Relaxed surfaces of NiB (Cmcm)

Miller indices refer to the conventional cell with roughly a = 2.9 Å, b = 7.4 Å, c = 3.0 Å. A slab's termination, or an adsorbate's site, needn't be the most stable one. Unless it was free, the lattice is the bulk crystal's, which may come from another functional.

A (010) slab with C added as an adsorbate (30 B, 1 C and 30 Ni atoms), relaxed in r2SCAN with the first 30 atoms held:
61
Lattice="-5.8343 2.9639 0 -2.9171 -5.9278 0 0 0 23.4316" pbc="T T F"
Ni -2.917 -5.187 5.871
Ni -5.834 -2.223 5.871
Ni -2.917 -2.223 5.871
Ni -5.834 0.741 5.871
Ni -2.917 0.741 5.871
B -4.376 -3.705 6.262
B -7.293 -0.741 6.262
B -4.376 -0.741 6.262
B -1.459 -0.741 6.262
B -4.376 2.223 6.262
B -7.293 -2.223 7.287
B -4.376 -2.223 7.287
B -1.459 -2.223 7.287
B -4.376 0.741 7.287
B -1.459 0.741 7.287
Ni -5.834 -3.705 7.91
Ni -2.917 -3.705 7.91
Ni -5.834 -0.741 7.91
Ni -2.917 -0.741 7.91
Ni -5.834 2.223 7.91
Ni -7.293 -2.223 9.392
Ni -4.376 -2.223 9.392
Ni -1.459 -2.223 9.392
Ni -4.376 0.741 9.392
Ni -1.459 0.741 9.392
B -5.834 -3.705 9.97
B -2.917 -3.705 9.97
B -5.834 -0.741 9.97
B -2.917 -0.741 9.97
B -5.834 2.223 9.97
B -2.915 -5.186 10.959
B -5.832 -2.216 10.955
B -2.92 -2.228 10.959
B -5.831 0.741 10.959
B -2.921 0.738 10.951
Ni -7.284 -3.692 11.523
Ni -4.378 -3.721 11.525
Ni -4.381 -0.732 11.539
Ni -1.46 -0.747 11.528
Ni -7.284 -0.739 11.557
Ni -2.93 -5.187 13.033
Ni -5.816 -2.209 13.019
Ni -2.938 -2.249 13.019
Ni -2.92 0.734 13.013
Ni -5.802 0.761 13.035
B -4.429 -3.708 13.59
B -1.447 -0.801 13.634
B -7.309 -0.736 13.623
B -4.366 -0.733 13.643
B -7.289 -3.651 13.667
B -4.39 -2.207 14.686
B -1.528 0.703 14.65
B -4.302 0.782 14.659
B -1.422 -2.278 14.784
B -7.29 -2.172 14.764
Ni -5.848 2.242 15.05
Ni -5.834 -3.669 15.058
Ni -2.86 -0.795 15.056
Ni -3.283 -3.747 15.249
C -7.18 -0.749 15.278
Ni -5.285 -0.663 15.518

A (010) slab with C added as an adsorbate (30 B, 1 C and 30 Ni atoms), relaxed in r2SCAN with the first 30 atoms held:
61
Lattice="-5.8343 2.9639 0 -2.9171 -5.9278 0 0 0 23.4316" pbc="T T F"
Ni -2.917 -5.187 5.871
Ni -5.834 -2.223 5.871
Ni -2.917 -2.223 5.871
Ni -5.834 0.741 5.871
Ni -2.917 0.741 5.871
B -4.376 -3.705 6.262
B -7.293 -0.741 6.262
B -4.376 -0.741 6.262
B -1.459 -0.741 6.262
B -4.376 2.223 6.262
B -7.293 -2.223 7.287
B -4.376 -2.223 7.287
B -1.459 -2.223 7.287
B -4.376 0.741 7.287
B -1.459 0.741 7.287
Ni -5.834 -3.705 7.91
Ni -2.917 -3.705 7.91
Ni -5.834 -0.741 7.91
Ni -2.917 -0.741 7.91
Ni -5.834 2.223 7.91
Ni -7.293 -2.223 9.392
Ni -4.376 -2.223 9.392
Ni -1.459 -2.223 9.392
Ni -4.376 0.741 9.392
Ni -1.459 0.741 9.392
B -5.834 -3.705 9.97
B -2.917 -3.705 9.97
B -5.834 -0.741 9.97
B -2.917 -0.741 9.97
B -5.834 2.223 9.97
B -2.918 -2.222 10.946
B -5.834 0.74 10.946
B -2.917 -5.187 10.974
B -5.846 -2.222 10.962
B -2.905 0.74 10.962
Ni -7.292 -3.701 11.55
Ni -4.376 -3.709 11.55
Ni -7.311 -0.749 11.542
Ni -4.376 -0.741 11.526
Ni -1.441 -0.733 11.542
Ni -5.901 -2.219 13.032
Ni -2.917 -2.221 12.986
Ni -5.834 0.739 12.986
Ni -2.851 0.737 13.032
Ni -2.917 -5.187 13.12
B -4.389 -3.654 13.637
B -1.438 -0.76 13.628
B -7.314 -0.722 13.628
B -4.376 -0.741 13.575
B -4.362 2.172 13.637
B -4.44 -2.153 14.62
B -1.459 -2.223 14.635
B -4.312 0.671 14.62
B -4.354 -5.17 14.919
B -7.314 -2.24 14.92
Ni -5.834 -3.705 15.078
Ni -5.872 -0.747 15.053
Ni -2.879 -0.734 15.053
Ni -2.985 -3.313 15.215
Ni -5.767 1.831 15.215
C -2.917 -5.187 15.317

A (010) slab (30 B and 30 Ni atoms), relaxed in r2SCAN with the first 30 atoms held:
60
Lattice="-5.8343 2.9639 0 -2.9171 -5.9278 0 0 0 23.4316" pbc="T T F"
Ni -2.917 -5.187 5.871
Ni -5.834 -2.223 5.871
Ni -2.917 -2.223 5.871
Ni -5.834 0.741 5.871
Ni -2.917 0.741 5.871
B -4.376 -3.705 6.262
B -7.293 -0.741 6.262
B -4.376 -0.741 6.262
B -1.459 -0.741 6.262
B -4.376 2.223 6.262
B -7.293 -2.223 7.287
B -4.376 -2.223 7.287
B -1.459 -2.223 7.287
B -4.376 0.741 7.287
B -1.459 0.741 7.287
Ni -5.834 -3.705 7.91
Ni -2.917 -3.705 7.91
Ni -5.834 -0.741 7.91
Ni -2.917 -0.741 7.91
Ni -5.834 2.223 7.91
Ni -7.293 -2.223 9.392
Ni -4.376 -2.223 9.392
Ni -1.459 -2.223 9.392
Ni -4.376 0.741 9.392
Ni -1.459 0.741 9.392
B -5.834 -3.705 9.97
B -2.917 -3.705 9.97
B -5.834 -0.741 9.97
B -2.917 -0.741 9.97
B -5.834 2.223 9.97
B -2.917 -5.187 10.961
B -5.834 -2.223 10.96
B -2.917 -2.223 10.961
B -5.834 0.741 10.96
B -2.917 0.741 10.96
Ni -4.376 -3.705 11.54
Ni -7.293 -0.741 11.54
Ni -4.376 -0.741 11.54
Ni -1.459 -0.741 11.54
Ni -4.376 2.223 11.539
Ni -2.917 -5.187 13.023
Ni -5.834 -2.223 13.023
Ni -2.917 -2.223 13.023
Ni -5.834 0.741 13.023
Ni -2.917 0.741 13.023
B -4.375 -3.705 13.643
B -7.292 -0.741 13.643
B -4.375 -0.741 13.643
B -1.458 -0.741 13.643
B -4.375 2.223 13.643
B -7.292 -2.223 14.67
B -4.374 -2.223 14.67
B -1.457 -2.223 14.67
B -4.375 0.741 14.67
B -1.458 0.741 14.67
Ni -5.833 -3.705 15.061
Ni -2.916 -3.704 15.061
Ni -5.833 -0.741 15.061
Ni -2.916 -0.74 15.061
Ni -5.833 2.223 15.061

A (010) slab with O added as an adsorbate (30 B, 30 Ni and 1 O atoms), relaxed in r2SCAN with the first 30 atoms held:
61
Lattice="-5.8343 2.9639 0 -2.9171 -5.9278 0 0 0 23.4316" pbc="T T F"
Ni -2.917 -5.187 5.871
Ni -5.834 -2.223 5.871
Ni -2.917 -2.223 5.871
Ni -5.834 0.741 5.871
Ni -2.917 0.741 5.871
B -4.376 -3.705 6.262
B -7.293 -0.741 6.262
B -4.376 -0.741 6.262
B -1.459 -0.741 6.262
B -4.376 2.223 6.262
B -7.293 -2.223 7.287
B -4.376 -2.223 7.287
B -1.459 -2.223 7.287
B -4.376 0.741 7.287
B -1.459 0.741 7.287
Ni -5.834 -3.705 7.91
Ni -2.917 -3.705 7.91
Ni -5.834 -0.741 7.91
Ni -2.917 -0.741 7.91
Ni -5.834 2.223 7.91
Ni -7.293 -2.223 9.392
Ni -4.376 -2.223 9.392
Ni -1.459 -2.223 9.392
Ni -4.376 0.741 9.392
Ni -1.459 0.741 9.392
B -5.834 -3.705 9.97
B -2.917 -3.705 9.97
B -5.834 -0.741 9.97
B -2.917 -0.741 9.97
B -5.834 2.223 9.97
B -2.911 -5.187 10.97
B -5.84 -2.225 10.97
B -2.918 -2.222 10.95
B -5.829 0.743 10.955
B -2.922 0.741 10.957
Ni -4.379 -3.709 11.539
Ni -7.29 -0.755 11.543
Ni -4.389 -0.746 11.531
Ni -1.446 -0.732 11.533
Ni -7.291 -3.688 11.555
Ni -2.919 -2.225 12.995
Ni -5.828 0.724 13
Ni -2.936 0.73 13.003
Ni -2.885 -5.188 13.083
Ni -5.853 -2.225 13.084
B -4.371 -3.711 13.601
B -7.293 -0.713 13.6
B -4.376 -0.737 13.617
B -1.474 -0.731 13.588
B -7.282 -3.688 13.755
B -1.499 -2.224 14.607
B -4.39 -2.2 14.661
B -4.35 0.747 14.69
B -1.43 0.716 14.658
B -7.29 -2.218 14.835
Ni -2.912 -0.733 15.049
Ni -5.701 -3.817 15.073
Ni -3.021 -3.584 15.087
Ni -5.754 -0.614 15.1
Ni -5.95 2.101 15.055
O -7.3 -1.733 16.084

A (010) slab with O added as an adsorbate (30 B, 30 Ni and 1 O atoms), relaxed in r2SCAN with the first 30 atoms held:
61
Lattice="-5.8343 2.9639 0 -2.9171 -5.9278 0 0 0 23.4316" pbc="T T F"
Ni -2.917 -5.187 5.871
Ni -5.834 -2.223 5.871
Ni -2.917 -2.223 5.871
Ni -5.834 0.741 5.871
Ni -2.917 0.741 5.871
B -4.376 -3.705 6.262
B -7.293 -0.741 6.262
B -4.376 -0.741 6.262
B -1.459 -0.741 6.262
B -4.376 2.223 6.262
B -7.293 -2.223 7.287
B -4.376 -2.223 7.287
B -1.459 -2.223 7.287
B -4.376 0.741 7.287
B -1.459 0.741 7.287
Ni -5.834 -3.705 7.91
Ni -2.917 -3.705 7.91
Ni -5.834 -0.741 7.91
Ni -2.917 -0.741 7.91
Ni -5.834 2.223 7.91
Ni -7.293 -2.223 9.392
Ni -4.376 -2.223 9.392
Ni -1.459 -2.223 9.392
Ni -4.376 0.741 9.392
Ni -1.459 0.741 9.392
B -5.834 -3.705 9.97
B -2.917 -3.705 9.97
B -5.834 -0.741 9.97
B -2.917 -0.741 9.97
B -5.834 2.223 9.97
B -2.916 -5.187 10.958
B -5.838 -2.224 10.95
B -2.911 -2.222 10.963
B -5.84 0.741 10.973
B -2.913 0.74 10.956
Ni -4.364 -3.704 11.527
Ni -7.292 -0.722 11.549
Ni -4.374 -0.739 11.532
Ni -4.385 2.213 11.531
Ni -1.449 -0.752 11.555
Ni -2.904 -5.167 13.014
Ni -5.852 -2.228 12.989
Ni -2.902 0.732 13.011
Ni -2.905 -2.225 13.056
Ni -5.848 0.746 13.074
B -7.278 -3.698 13.595
B -4.396 -3.716 13.6
B -4.371 -0.743 13.582
B -7.314 -0.742 13.689
B -1.474 -0.736 13.695
B -4.404 -2.248 14.61
B -7.262 -2.202 14.665
B -1.484 0.727 14.671
B -4.377 0.76 14.661
B -1.507 -2.225 14.813
Ni -5.72 -0.806 15.049
Ni -3.074 -3.794 15.123
Ni -5.852 -3.699 15.05
Ni -3.079 -0.67 15.111
Ni -5.721 2.307 15.057
O -1.913 -2.227 16.088

A (010) slab with O added as an adsorbate (30 B, 30 Ni and 1 O atoms), relaxed in r2SCAN with the first 30 atoms held:
61
Lattice="-5.8343 2.9639 0 -2.9171 -5.9278 0 0 0 23.4316" pbc="T T F"
Ni -2.917 -5.187 5.871
Ni -5.834 -2.223 5.871
Ni -2.917 -2.223 5.871
Ni -5.834 0.741 5.871
Ni -2.917 0.741 5.871
B -4.376 -3.705 6.262
B -7.293 -0.741 6.262
B -4.376 -0.741 6.262
B -1.459 -0.741 6.262
B -4.376 2.223 6.262
B -7.293 -2.223 7.287
B -4.376 -2.223 7.287
B -1.459 -2.223 7.287
B -4.376 0.741 7.287
B -1.459 0.741 7.287
Ni -5.834 -3.705 7.91
Ni -2.917 -3.705 7.91
Ni -5.834 -0.741 7.91
Ni -2.917 -0.741 7.91
Ni -5.834 2.223 7.91
Ni -7.293 -2.223 9.392
Ni -4.376 -2.223 9.392
Ni -1.459 -2.223 9.392
Ni -4.376 0.741 9.392
Ni -1.459 0.741 9.392
B -5.834 -3.705 9.97
B -2.917 -3.705 9.97
B -5.834 -0.741 9.97
B -2.917 -0.741 9.97
B -5.834 2.223 9.97
B -2.911 -5.186 10.969
B -5.841 -2.224 10.969
B -2.914 -2.222 10.954
B -5.834 0.741 10.956
B -2.92 0.74 10.954
Ni -4.376 -3.705 11.537
Ni -4.387 -0.749 11.529
Ni -1.447 -0.733 11.529
Ni -7.295 -3.69 11.552
Ni -7.291 -0.756 11.552
Ni -2.905 -2.217 13.001
Ni -5.834 0.741 13.005
Ni -2.929 0.735 13.001
Ni -2.905 -5.189 13.074
Ni -5.846 -2.221 13.074
B -4.376 -3.705 13.593
B -4.365 -0.736 13.604
B -1.469 -0.746 13.604
B -7.293 -0.722 13.67
B -4.375 2.204 13.67
B -4.377 -2.201 14.649
B -1.458 0.719 14.649
B -1.485 -2.232 14.667
B -4.349 0.75 14.667
B -7.293 -2.223 14.754
Ni -5.705 -3.795 15.084
Ni -3.047 -3.615 15.084
Ni -2.917 -0.741 15.055
Ni -5.718 -0.64 15.094
Ni -5.951 2.122 15.094
O -7.293 -2.223 16.084
